Relaxed crystal structures

LiVS2 (P-3m1), relaxed in r2SCANh:
{"group": "P-3m1", "cell": {"a": 3.478, "c": 6.101}, "sites": [["V", "1a", 0, 0, 0], ["Li", "1b", 0, 0, 0.5], ["S", "2d", "1/3", "2/3", 0.2298]]}
